Relaxed surfaces of Cs2SrCdI6 (I4/m)

Miller indices refer to the conventional cell with roughly a = 8.6 Å, c = 12.4 Å. A slab's termination, or an adsorbate's site, needn't be the most stable one. Unless it was free, the lattice is the bulk crystal's, which may come from another functional.

A (100) slab (3 Cd, 6 Cs, 18 I and 3 Sr atoms), relaxed in r2SCAN+rVV10:
30
Lattice="8.4405 0 0 0 12.6281 0 0 0 28.1859" pbc="T T F"
I 5.346 0 8.156
I 2.081 6.314 8.222
Sr 8.05 0 9.736
Cs 3.96 3.138 9.97
I 8.277 3.211 10.024
I 8.277 9.417 10.024
Cs 3.96 9.49 9.97
Cd 0.08 6.314 10.093
I 5.816 6.314 11.144
I 2.385 0 11.598
I 6.612 0 12.571
I 1.432 6.314 12.624
Cd 4.22 0 14.093
Cs 0 2.994 14.093
I 4.22 3.081 14.093
Sr 4.22 6.314 14.093
I 4.22 9.547 14.093
Cs 0 9.634 14.093
I 1.828 0 15.615
I 7.008 6.314 15.562
I 6.056 0 16.588
I 2.625 6.314 17.042
Cd 8.36 6.314 18.093
Cs 4.48 3.138 18.215
I 0.163 3.211 18.162
I 0.163 9.417 18.162
Cs 4.48 9.49 18.215
Sr 0.39 0 18.45
I 3.095 0 20.03
I 6.36 6.314 19.964

A (103) slab (3 Cd, 6 Cs, 18 I and 3 Sr atoms), relaxed in r2SCAN+rVV10 with the first 13 atoms held:
30
Lattice="8.4405 0 0 -4.2203 14.1479 0 0 0 27.5723" pbc="T T F"
I 2.731 4.13 11.848
Cs 0 10.821 12.039
I 4.22 10.78 11.957
I 6.758 3.192 12.316
Cd 4.22 1.859 12.981
I 1.683 0.527 13.646
Cs 4.22 7.045 13.923
I 0 7.086 14.005
I 1.489 13.736 14.113
Sr 4.22 12.23 14.864
I -1.489 10.724 15.615
I 4.22 3.227 15.724
Cs 0 3.268 15.806
I 4.91 11.158 7.732
I 0.066 3.75 8.297
Cs 4.53 3.684 8.561
I 1.447 8.236 9.486
Cd 4.043 9.302 9.472
Cs 0.048 0.301 10.174
I 5.642 7.061 10.201
I 4.241 0.376 10.33
Sr 0.04 5.573 10.906
I 2.491 9.805 16.39
Cd 0.056 8.345 16.571
I -4.127 13.962 17.548
I 5.933 7.394 17.577
Cs 0.047 13.811 17.668
I 1.337 6.121 18.124
Sr 4.257 4.866 18.482
I 5.371 2.478 20.011

A (101) slab (2 Cd, 4 Cs, 12 I and 2 Sr atoms), relaxed in r2SCAN+rVV10 with the first 6 atoms held:
20
Lattice="8.4405 0 0 -4.2203 7.5946 0 0 0 29.9495" pbc="T T F"
Sr 0 0 12.937
I -1.489 6.66 14.336
Cs 4.22 2.625 14.691
I 0 2.701 14.742
I 2.538 6.077 15.207
Cd 0 5.249 16.445
I 5.716 3.071 7.911
Cd 4.071 2.334 9.896
I 1.513 1.19 10.183
Cs -0.53 4.625 10.96
I 3.766 4.709 11.505
I 5.557 0.626 11.649
I 5.903 4.456 17.633
I 4.127 0.194 18.231
Cs 8.2 0.238 18.343
I 1.515 3.705 18.496
Sr 4.354 2.994 19.972
Cs -0.168 5.492 21.406
I 6.826 1.935 21.558
I 4.073 5.627 21.635

A (211) slab (3 Cd, 6 Cs, 18 I and 3 Sr atoms), relaxed in r2SCAN+rVV10 with the first 13 atoms held:
30
Lattice="8.6884 0 0 -3.6112 14.3155 0 0 0 27.2562" pbc="T T F"
I 0.998 6.094 11.733
Cs 4.833 6.641 11.833
I -1.384 13.741 11.807
Sr 4.589 1.454 12.737
Cs 0.733 10.583 13.641
I 6.95 3.483 13.668
I 4.568 11.13 13.741
I 2.445 3.207 14.357
Cd 0.489 5.396 14.545
I -1.467 7.586 14.734
I 1.487 13.979 15.349
Cs 0.244 0.21 15.45
I 2.716 7.31 15.423
I -1.005 5.677 7.87
Sr 0.475 7.986 9.225
Cs 0.299 2.755 10.116
I 2.958 9.789 10.058
I 4.205 3.242 10.153
I -1.716 9.868 10.503
I 3.123 13.967 10.688
Cd 5 11.926 11.068
Sr 4.992 9.289 16.491
Cs 4.898 4.203 17.139
I -1.291 11.378 17.156
I 0.092 4.481 17.294
Cd 0.917 13.029 17.992
I 2.952 11.171 18.414
Cs 0.464 8.006 18.53
I 5.361 7.51 19.053
I 3.791 0.915 19.344

A (112) slab (3 Cd, 6 Cs, 18 I and 3 Sr atoms), relaxed in r2SCAN+rVV10 with the first 14 atoms held:
30
Lattice="8.6884 0 0 0 11.9367 0 0 0 29.591" pbc="T T F"
I 6.733 6.71 12.527
I 2.227 5.968 12.564
I 2.361 0 12.69
I 6.544 11.195 12.726
I 5.098 2.847 14.257
Cd 4.589 0 14.795
Cs 0.244 2.984 14.795
Sr 4.589 5.968 14.795
Cs 0.244 8.953 14.795
I 4.079 9.089 15.334
I 6.816 0 16.901
I 2.633 0.741 16.865
I 6.95 5.968 17.027
I 2.445 5.227 17.064
I 2.354 11.926 8.225
I 6.384 11.702 8.301
I 0.449 8.208 9.239
Cs 4.261 9.244 10.179
Sr 0.067 11.618 10.248
Cs 4.446 2.295 10.316
I 8.366 3.211 10.357
Cd 0.067 5.922 10.698
Cd 0.421 6.015 18.893
I 0.811 8.726 19.234
Sr 0.422 0.319 19.343
Cs 4.731 9.642 19.275
Cs 4.917 2.692 19.412
I 0.039 3.728 20.352
I 2.794 0.234 21.29
I 6.823 0.01 21.366

A (001) slab (2 Cd, 4 Cs, 12 I and 2 Sr atoms), relaxed in r2SCAN+rVV10 with the first 10 atoms held:
20
Lattice="8.4405 0 0 0 8.4405 0 0 0 25.9431" pbc="T T F"
Cs 4.22 0 11.347
Cs 0 4.22 11.347
I 4.22 4.22 11.255
I 0 0 11.439
Cd 0 0 14.504
I 2.538 1.489 14.504
I 6.951 2.538 14.504
Sr 4.22 4.22 14.504
I 1.489 5.903 14.504
I 5.903 6.951 14.504
I 5.676 1.682 8.061
I 1.682 2.765 8.061
I 6.759 5.676 8.061
I 2.765 6.759 8.061
Sr 0 0 8.222
Cd 4.22 4.22 8.361
I 0 0 17.541
Cs 4.22 0 17.495
Cs 0 4.22 17.495
I 4.22 4.22 17.768

A (114) slab (4 Cd, 8 Cs, 24 I and 4 Sr atoms), relaxed in r2SCAN+rVV10 with the first 20 atoms held:
40
Lattice="11.9367 0 0 5.9684 13.5038 0 0 0 29.0833" pbc="T T F"
I 15.058 8.883 12.093
I 5.968 1.433 12.359
Cd 5.968 8.228 12.44
Sr 11.937 8.228 12.44
I 11.937 1.519 12.521
I 8.816 7.573 12.787
I 5.227 5.711 13.771
Cs 8.953 12.342 13.835
Cs 14.921 12.342 13.835
I 12.678 5.469 13.899
I 9.089 3.608 14.884
I 5.968 9.661 15.149
Sr 5.968 2.952 15.231
Cd 11.937 2.952 15.231
I 11.937 9.747 15.312
I 2.847 2.297 15.577
I 11.195 0.435 16.562
Cs 8.953 7.066 16.626
Cs 14.921 7.066 16.626
I 6.71 0.193 16.69
I 11.824 2.704 8.208
I 3.522 0.758 8.881
Sr 0.17 0.014 9.648
I 14.629 13.335 9.565
I 11.911 6.644 9.738
Cd 11.857 13.276 10.028
Cs 2.576 4.149 10.771
I 6.682 10.547 10.82
Cs 9.44 4.052 10.924
I 10.911 10.824 10.89
Cd 11.953 11.198 17.769
I 11.95 4.477 17.864
I 5.813 4.122 18.183
Sr 5.698 11.106 18.275
I 9.263 11.434 18.403
I 14.257 10.302 18.98
Cs 9.083 2.216 19.105
I 6.09 8.144 19.121
Cs 2.573 1.833 19.246
I 17.623 13.23 20.654

A (121) slab (3 Cd, 6 Cs, 18 I and 3 Sr atoms), relaxed in r2SCAN+rVV10 with the first 14 atoms held:
30
Lattice="8.6884 0 0 3.6112 14.3155 0 0 0 26.9465" pbc="T T F"
Cs 4.344 1.244 11.174
I 8.179 0.811 11.523
I 6.244 8.801 11.807
Sr 4.1 6.431 12.078
I 1.956 4.06 12.35
I 8.709 12.05 12.633
I 6.461 4.402 13.009
Cs 3.856 11.617 12.982
Cd 8.688 2.488 13.887
I 2.227 0.575 14.764
Cs 8.444 7.675 14.791
I 3.591 7.242 15.14
I 6.733 0.917 15.423
Sr 8.2 12.861 15.695
I 6.526 1.49 7.634
I 9.523 11.008 8.109
Sr 11.607 13.382 8.805
I 4.4 5.146 9.205
Cs 8.128 4.529 9.457
I 5.834 12.36 9.574
Cd 8.185 10.313 10.437
I 10.347 8.47 11.391
I 6.14 10.454 16.054
I 9.069 4.032 16.363
Cs 4.236 3.596 16.508
I 10.69 11.006 16.774
Cd 3.985 9.056 17.305
Cs 0.412 0.077 18.176
I 7.792 14.31 18.531
I 4.354 7.641 19.522
